Relaxed structures from a DFT study of these cases:
- solid In(C11H24N3)3 (C11H24N3 has SMILES CCN(CC)C(=NC(C)C)[N-]C(C)C); molecular crystal, 2 formula units per primitive cell
- gaseous In(C11H24N3)3 (C11H24N3 has SMILES CCN(CC)C(=NC(C)C)[N-]C(C)C); 2 formula units per primitive cell

They can include metastable forms, forms that only their symmetry keeps from distorting, and reference structures, such as a clean host or a free molecule. Many lattices were held, and may come from another functional.

The crystal (In(C11H24N3)3), relaxed in rev-vdW-DF2 with the lattice free:
{"group": "C2/c", "cell": {"a": 16.077, "b": 12.747, "c": 19.655, "beta": 98.95}, "sites": [["C", "4e", 0, 0.0219, 0.75], ["C", "8f", 0.0408, 0.3214, 0.4923], ["C", "8f", 0.0531, 0.2947, 0.37], ["C", "8f", 0.0587, 0.0414, 0.0948], ["C", "8f", 0.0782, 0.221, 0.5272], ["C", "8f", 0.0786, 0.1904, 0.7663], ["C", "8f", 0.0862, 0.2496, 0.8348], ["C", "8f", 0.0864, 0.3779, 0.1496], ["C", "8f", 0.0949, 0.4597, 0.2075], ["C", "8f", 0.0968, 0.0049, 0.6647], ["C", "8f", 0.1501, 0.4804, 0.9621], ["C", "8f", 0.1593, 0.404, 0.4439], ["C", "8f", 0.1719, 0.3296, 0.1429], ["C", "8f", 0.1744, 0.074, 0.3816], ["C", "8f", 0.1838, 0.1926, 0.3722], ["C", "8f", 0.1909, 0.0207, 0.1802], ["C", "8f", 0.2444, 0.2848, 0.6685], ["H", "8f", 0.0058, 0.0122, 0.4212], ["H", "8f", 0.0276, 0.3111, 0.0229], ["H", "8f", 0.0345, 0.4998, 0.7077], ["H", "8f", 0.0357, 0.3081, 0.8347], ["H", "8f", 0.0491, 0.3879, 0.5288], ["H", "8f", 0.052, 0.2059, 0.5748], ["H", "8f", 0.0569, 0.1276, 0.0983], ["H", "8f", 0.0619, 0.4197, 0.1012], ["H", "8f", 0.0632, 0.1533, 0.4928], ["H", "8f", 0.0839, 0.1948, 0.8779], ["H", "8f", 0.0857, 0.2464, 0.7245], ["H", "8f", 0.0893, 0.091, 0.6611], ["H", "8f", 0.0964, 0.0192, 0.0546], ["H", "8f", 0.1081, 0.44, 0.9207], ["H", "8f", 0.1132, 0.4213, 0.258], ["H", "8f", 0.1238, 0.471, 0.0103], ["H", "8f", 0.1274, 0.0567, 0.4152], ["H", "8f", 0.1309, 0.1343, 0.7689], ["H", "8f", 0.143, 0.4812, 0.7006], ["H", "8f", 0.1468, 0.2919, 0.8442], ["H", "8f", 0.1472, 0.2262, 0.541], ["H", "8f", 0.154, 0.0362, 0.3313], ["H", "8f", 0.1663, 0.2722, 0.1005], ["H", "8f", 0.185, 0.3204, 0.6434], ["H", "8f", 0.187, 0.3981, 0.3963], ["H", "8f", 0.1974, 0.2885, 0.191], ["H", "8f", 0.1999, 0.1063, 0.1829], ["H", "8f", 0.2001, 0.2268, 0.4243], ["H", "8f", 0.2039, 0.3654, 0.4852], ["H", "8f", 0.212, 0.4412, 0.9693], ["H", "8f", 0.2176, 0.3902, 0.1334], ["H", "8f", 0.2205, 0.0133, 0.7296], ["H", "8f", 0.2239, 0.0094, 0.6392], ["H", "8f", 0.2343, 0.1998, 0.6735], ["H", "8f", 0.235, 0.0396, 0.4054], ["H", "8f", 0.2403, 0.1819, 0.2794], ["In", "4e", 0, 0.1912, 0.25], ["N", "4e", 0, 0.1316, 0.75], ["N", "8f", 0.0273, 0.2952, 0.1611], ["N", "8f", 0.0542, 0.0352, 0.2198], ["N", "8f", 0.0783, 0.35, 0.4316], ["N", "8f", 0.1056, 0.2393, 0.3371]]}

A free molecule (33 C, 72 H, 1 In and 9 N atoms), relaxed in rev-vdW-DF2:
115
pbc="F F F"
H -3.345 1.999 5.383
H -4.348 0.738 4.63
H -3.466 1.898 3.604
H -3.077 -3.723 4.483
H -2.153 -2.499 5.387
H -1.479 -3.192 3.888
H -3.591 4.964 -2.575
H -2.064 5.7 -2.034
H -2.825 4.416 -1.057
H 2.013 4.79 -4.052
H 0.472 4.187 -4.706
H 1.618 3.052 -3.945
H 4.5 -4.709 1.15
H 3.488 -5.305 -0.187
H 2.744 -4.38 1.144
H 3.569 -3.391 -4.417
H 4.698 -2.914 -3.128
H 3.406 -1.794 -3.634
H -3.831 -2.322 0.31
H -3.486 -1.313 -1.116
H -5.068 -1.189 -0.305
H -3.373 1.962 0.803
H -4.718 1.289 -0.158
H -3.043 1.25 -0.8
H 2.221 0.99 3.034
H 2.158 0.435 4.727
H 0.926 1.571 4.108
H 0.949 -2.584 2.871
H 2.26 -1.924 3.886
H 2.148 -1.477 2.152
H 2.334 3.824 0.296
H 1.906 2.899 1.755
H 1.614 4.657 1.703
H -1.846 3.278 1.311
H -0.76 4.211 2.376
H -0.617 2.424 2.282
H -2.222 -0.989 -3.034
H -2.336 -0.257 -4.656
H -3.058 0.569 -3.245
H 1.244 0.384 -3.759
H 0.151 -0.496 -4.862
H 0.393 -1.074 -3.18
H -1.183 -4.708 0.571
H 0.077 -3.731 1.373
H -1.43 -2.949 0.825
H -0.635 -3.376 -2.89
H -1.915 -2.894 -1.75
H -1.479 -4.615 -1.917
H 4.233 1.645 -1.806
H 2.932 0.71 -2.591
H 2.532 1.843 -1.272
H 4.249 -0.252 1.426
H 3.479 1.323 1.116
H 5.098 0.982 0.452
H -1.281 0.987 4.383
H -2.095 -0.157 5.46
H -3.3 -2.152 2.541
H -4.047 -1.477 3.995
H -2.446 2.754 -2.874
H -1.725 3.992 -3.913
H 1.303 4.156 -1.732
H 0.196 5.343 -2.436
H 4.016 -2.339 0.489
H 4.827 -3.213 -0.818
H 1.662 -3.362 -2.788
H 2.894 -4.538 -2.308
H -3.974 -0.225 1.718
H 0.037 -0.791 4.263
H -0.119 4.334 -0.061
H -0.861 1.618 -3.93
H 0.766 -4.159 -0.934
H 4.132 -0.759 -1.049
C -1.477 -0.379 2.242
C -0.369 2.231 -1.494
C 1.835 -1.842 -0.743
N -2.242 -0.573 3.396
N -0.559 3.385 -2.262
N 2.784 -2.795 -1.127
N -2.006 -0.44 1.011
N -0.163 -0.115 2.281
N 0.189 2.264 -0.275
N -0.731 1.012 -1.919
N 0.516 -2.074 -0.804
N 2.176 -0.629 -0.286
C -3.41 1.306 4.53
C -2.407 -2.855 4.376
C -2.626 4.755 -2.086
C 1.198 4.068 -3.887
C 3.639 -4.464 0.507
C 3.65 -2.854 -3.459
C -3.988 -1.328 -0.137
C -3.657 1.156 0.11
C 1.544 0.697 3.851
C 1.565 -1.693 3.061
C 1.594 3.732 1.106
C -0.82 3.339 1.703
C -2.202 -0.036 -3.585
C 0.3 -0.179 -3.816
C -0.686 -3.724 0.58
C -1.075 -3.59 -1.903
C 3.28 1.119 -1.631
C 4.113 0.54 0.673
C -2.19 0.38 4.497
C -3.078 -1.758 3.543
C -1.855 3.681 -2.859
C 0.548 4.298 -2.518
C 3.886 -3.15 -0.241
C 2.695 -3.456 -2.423
C -3.427 -0.217 0.756
C 0.68 -0.49 3.414
C 0.189 3.467 0.554
C -0.873 0.685 -3.336
C -0.046 -3.423 -0.781
C 3.459 -0.004 -0.601
In -0.003 0.003 0.001

A free molecule (33 C, 72 H, 1 In and 9 N atoms), relaxed in rev-vdW-DF2:
115
pbc="F F F"
H 4.724 -2.076 4.134
H 3.326 -1.64 5.146
H 3.711 -0.671 3.699
H -0.619 -4.128 5.127
H 0.832 -4.646 4.237
H -0.59 -4.047 3.343
H 3.969 4.947 -0.089
H 3.372 3.881 1.211
H 3.163 5.651 1.333
H 0.463 3.989 -3.431
H 1.881 4.7 -4.253
H 1.141 5.54 -2.869
H -3.729 -4.795 -2.611
H -4.854 -3.608 -1.909
H -3.315 -3.967 -1.083
H -5.419 0.648 -3.731
H -4.414 -0.593 -4.516
H -3.641 0.814 -3.739
H -1.557 0.147 4.209
H -1.458 1.623 3.218
H -0.823 1.629 4.885
H 2.32 1.533 2.849
H 1.343 2.51 3.978
H 0.861 2.371 2.255
H 2.258 -2.832 -1.413
H 2.67 -4.421 -0.716
H 3.4 -2.932 -0.051
H -0.784 -3.853 0.616
H 0.215 -4.865 -0.462
H -0.296 -3.225 -0.981
H 3.25 0.62 -3.036
H 3.248 -0.812 -1.978
H 4.739 0.146 -2.17
H 3.598 1.15 1.254
H 4.871 0.307 0.33
H 3.29 -0.49 0.622
H -0.985 4.027 1.725
H -2.264 2.83 1.409
H -2.469 4.512 0.856
H -2.596 1.914 -1.023
H -1.712 2.722 -2.346
H -2.956 3.623 -1.438
H -3.641 -2.166 2.445
H -2.479 -2.843 1.273
H -1.993 -1.471 2.305
H -4.333 1.017 0.591
H -3.245 0.807 1.984
H -4.83 -0.01 1.966
H 0.168 0.591 -4.853
H -0.943 1.291 -3.645
H 0.734 0.9 -3.178
H 0.226 -2.879 -3.438
H 1.461 -1.616 -3.22
H 0.712 -1.857 -4.82
H 3.196 -2.607 2.216
H 2.85 -3.637 3.612
H -0.298 -1.774 4.323
H 1.089 -2.317 5.277
H 1.016 4.516 0.703
H 1.545 5.63 -0.565
H 2.546 2.793 -2.765
H 3.296 4.305 -2.237
H -2.024 -2.992 -2.979
H -3.513 -2.656 -3.874
H -4.435 0.064 -1.499
H -5.268 -1.324 -2.213
H 0.97 0.027 4.224
H 1.528 -3.803 1.412
H 3.669 2.076 -1.009
H -0.599 4.223 -0.768
H -4.085 -1.446 0.069
H -1.482 -1.077 -3.928
C 0.936 -1.415 2.112
C 1.15 2.36 -0.666
C -2.086 -0.946 -1.446
N 1.419 -2.145 3.202
N 1.744 3.579 -1.009
N -3.163 -1.434 -2.193
N 0.284 -0.252 2.256
N 1.09 -1.825 0.844
N 1.772 1.184 -0.83
N -0.084 2.281 -0.147
N -2.224 -0.502 -0.188
N -0.839 -0.887 -1.935
C 3.691 -1.693 4.108
C 0.015 -3.908 4.253
C 3.155 4.796 0.638
C 1.399 4.549 -3.274
C -3.789 -3.838 -2.068
C -4.47 0.094 -3.657
C -0.929 1.02 3.973
C 1.294 1.829 3.112
C 2.479 -3.363 -0.474
C 0.031 -3.832 -0.122
C 3.642 0.21 -2.092
C 3.783 0.472 0.408
C -1.737 3.7 0.989
C -2.155 2.87 -1.35
C -2.831 -1.912 1.742
C -3.975 0.294 1.34
C -0.123 0.573 -3.789
C 0.52 -1.86 -3.736
C 2.805 -2.595 3.244
C 0.549 -2.474 4.324
C 1.794 4.68 -0.056
C 2.328 3.778 -2.33
C -3.085 -2.729 -2.857
C -4.391 -0.66 -2.326
C 0.441 0.595 3.436
C 1.3 -3.228 0.494
C 3.227 1.068 -0.892
C -1.087 3.324 -0.346
C -3.323 -0.923 0.677
C -0.559 -0.836 -3.368
In 0 0 0
